Relaxed structures: Pm-3m LaMg(110) on Cc Cu2SnS3(010)

2 cells of LaMg(110) on 1 of Cu2SnS3(010), with [1-1-1] along [100]; the film is strained by −3.4% and −3.8% in the plane and +2.3% along its normal. The learned potential PET-MAD placed the film on the substrate, for up to three pairs of terminations. DFT then relaxed up to 6 Å on each side of the interface, with the rest of the substrate held and the rest of the film rigid, and the same atoms of each slab alone.

The interface (16 Cu, 10 La, 10 Mg, 24 S and 8 Sn atoms), relaxed in r2SCAN+rVV10:
68
Lattice="6.6126 0 0 2.2248 6.2501 0 0 0 50.4" pbc="T T F"
S 7.853 5.85 6.993
Cu 5.997 5.852 7.979
Sn 6.596 0.063 9.073
S 6.681 2.545 9.226
S 4.474 5.455 9.392
Cu 4.704 3.302 9.881
Cu 5.567 6.237 11.246
S 3.438 2.267 11.333
S 7.761 5.602 11.289
Sn 1.182 3.097 11.352
S 4.395 5.463 13.034
Cu 4.472 3.183 13.148
Cu 0.053 0.058 13.178
S 6.589 2.338 13.292
S 3.286 2.465 14.995
Sn 5.614 6.213 14.96
Cu 7.702 3.196 15.094
S 7.902 5.477 15.056
Cu 6.589 0.071 16.964
S 6.789 2.352 17.003
Sn 4.502 3.088 17.099
S 4.399 5.59 17.064
S 7.702 5.463 18.767
Cu 3.36 0.058 18.91
Cu 1.166 3.183 18.881
S 3.283 2.338 19.025
S 6.592 2.465 20.728
Sn 2.308 6.213 20.693
Cu 4.396 3.196 20.827
S 4.595 5.477 20.789
Cu 3.283 0.071 22.697
S 3.483 2.352 22.735
Sn 1.195 3.088 22.832
S 7.705 5.59 22.796
S 4.395 5.463 24.499
Cu 0.053 0.058 24.643
Cu 4.472 3.183 24.614
S 6.538 2.326 24.74
Cu 1.3 3.465 26.047
S 3.227 2.384 26.38
S 7.861 5.609 26.569
Sn 5.359 6.047 26.7
Cu 2.81 5.895 28.221
Sn 4.268 3.659 28.299
S 1.338 1.621 29.32
Cu 2.051 3.937 29.672
S 6.816 5.188 30.107
La 5.933 2.57 30.839
La 4.215 5.887 31.073
S 3.933 1.287 32.29
Mg 2.477 3.132 32.336
Mg 7.459 5.471 32.472
Mg 0.611 1.192 34.431
Mg 5.145 4.273 34.569
La 3.909 1.152 35.043
La 1.834 4.296 35.306
Mg 2.915 2.761 37.936
La 6.221 2.761 37.936
La 4.027 5.886 37.936
Mg 7.333 5.886 37.936
Mg 0.704 1.197 40.836
La 4.016 1.2 40.757
La 1.822 4.326 40.757
Mg 5.122 4.322 40.836
Mg 2.928 2.769 43.49
Mg 7.347 5.894 43.49
La 6.233 2.768 43.611
La 4.039 5.893 43.611

The strained slab of Pm-3m LaMg(110) alone (10 La and 10 Mg atoms), relaxed in r2SCAN+rVV10:
20
Lattice="6.6126 0 0 2.2248 6.2501 0 0 0 25.6" pbc="T T F"
La 6.436 2.912 6.995
La 4.36 6.188 7.018
Mg 3.126 3.111 7.272
Mg 7.674 5.992 7.275
Mg 0.838 1.31 9.812
Mg 5.247 4.46 9.788
La 4.162 1.342 10.024
La 1.952 4.448 10.086
Mg 3.195 2.992 12.768
La 6.502 2.992 12.768
La 4.308 6.117 12.768
Mg 7.614 6.117 12.768
La 4.296 1.431 15.589
La 2.102 4.556 15.589
Mg 0.984 1.428 15.668
Mg 5.403 4.553 15.668
Mg 3.209 3 18.322
Mg 7.627 6.125 18.322
La 6.513 2.999 18.442
La 4.32 6.124 18.442

The interface (16 Cu, 10 La, 10 Mg, 24 S and 8 Sn atoms), relaxed in r2SCAN+rVV10:
68
Lattice="6.6126 0 0 2.2248 6.2501 0 0 0 48" pbc="T T F"
S 4.476 5.657 6.712
S 6.773 2.388 6.768
Cu 0.351 0.284 7.444
Sn 4.722 3.401 7.389
Cu 7.722 3.141 8.714
S 7.672 5.451 8.683
Cu 5.477 6.211 8.707
S 3.245 2.287 8.912
S 6.593 2.453 10.635
Sn 2.301 6.194 10.593
Cu 4.387 3.19 10.69
S 4.591 5.476 10.7
Cu 3.283 0.071 12.596
S 3.483 2.352 12.634
Sn 1.195 3.088 12.73
S 7.705 5.59 12.695
S 4.395 5.463 14.398
Cu 0.053 0.058 14.542
Cu 4.472 3.183 14.513
S 6.589 2.338 14.657
Sn 5.614 6.213 16.324
S 3.286 2.465 16.36
S 7.902 5.477 16.421
Cu 7.702 3.196 16.459
Cu 6.589 0.071 18.329
S 6.789 2.352 18.367
S 4.399 5.59 18.428
Sn 4.502 3.088 18.463
S 7.702 5.463 20.131
Cu 1.166 3.183 20.246
Cu 3.36 0.058 20.275
S 3.283 2.338 20.389
S 6.592 2.465 22.092
Sn 2.308 6.213 22.057
Cu 4.396 3.196 22.192
S 4.595 5.477 22.154
Cu 3.334 0.114 24.001
S 3.498 2.355 24.094
Sn 1.191 3.075 24.247
S 7.691 5.598 24.155
S 4.355 5.463 25.684
Cu 6.643 0.1 26.006
Cu 4.442 3.184 25.999
S 6.557 2.363 26.276
S 3.296 2.438 27.873
S 7.77 5.471 27.856
Sn 5.011 5.95 27.933
Cu 7.73 3.17 28.073
La 5.51 1.588 29.31
La 3.103 4.578 29.961
Mg 2.108 1.547 30.175
Mg 6.527 4.65 30.16
Mg 6.388 0.043 32.638
Mg 4.334 2.955 32.635
La 7.593 3.084 32.914
La 5.369 6.178 32.915
Mg 2.088 1.524 35.674
La 5.394 1.524 35.674
La 3.201 4.649 35.674
Mg 6.507 4.649 35.674
La 7.608 3.088 38.495
La 5.414 6.213 38.495
Mg 4.296 3.085 38.574
Mg 8.715 6.21 38.574
Mg 2.102 1.532 41.228
Mg 6.52 4.657 41.228
La 5.406 1.531 41.349
La 3.213 4.656 41.349
